Relaxed crystal structures

LiTiO(AsO4) (Pnma), relaxed in r2SCAN+rVV10:
{"group": "Pnma", "cell": {"a": 7.46, "b": 6.579, "c": 7.429}, "sites": [["Li", "4a", 0, 0, 0], ["Ti", "4c", 0.1631, 0.25, 0.2751], ["As", "4c", 0.3732, 0.25, 0.868], ["O", "4c", 0.0641, 0.25, 0.5114], ["O", "4c", 0.1875, 0.25, 0.9979], ["O", "4c", 0.3856, 0.25, 0.3335], ["O", "8d", 0.1264, 0.5458, 0.2334]]}

LiNbO2 (P63/mmc), relaxed in r2SCAN+rVV10:
{"group": "P6_3/mmc", "cell": {"a": 2.897, "c": 10.38}, "sites": [["Li", "2a", 0, 0, 0], ["Nb", "2c", "1/3", "2/3", 0.25], ["O", "4f", "1/3", "2/3", 0.6225]]}

Na3LiTeO5 (P-1), relaxed in r2SCAN+rVV10:
{"group": "P-1", "cell": {"a": 5.627, "b": 6.011, "c": 7.581, "alpha": 76.4, "beta": 71.18, "gamma": 73.43}, "sites": [["Na", "2i", 0.0213, 0.2405, 0.4891], ["Na", "2i", 0.1848, 0.0533, 0.1088], ["Na", "2i", 0.2023, 0.5568, 0.0869], ["Li", "2i", 0.3761, 0.8686, 0.6595], ["Te", "2i", 0.397, 0.3421, 0.6993], ["O", "2i", 0.1426, 0.1615, 0.7722], ["O", "2i", 0.1487, 0.6222, 0.7707], ["O", "2i", 0.3466, 0.4461, 0.4303], ["O", "2i", 0.3472, 0.9221, 0.3946], ["O", "2i", 0.4856, 0.2735, 0.9268]]}

LiUO2(BO3) (P21/c), relaxed in r2SCAN+rVV10:
{"group": "P2_1/c", "cell": {"a": 5.717, "b": 10.54, "c": 6.829, "beta": 105.12}, "sites": [["Li", "4e", 0.0526, 0.2298, 0.1229], ["U", "4e", 0.3977, 0.565, 0.7284], ["B", "4e", 0.2767, 0.6478, 0.2004], ["O", "4e", 0.143, 0.7429, 0.6704], ["O", "4e", 0.1578, 0.0514, 0.1793], ["O", "4e", 0.3434, 0.5851, 0.0471], ["O", "4e", 0.3523, 0.1765, 0.7145], ["O", "4e", 0.3592, 0.591, 0.3872]]}
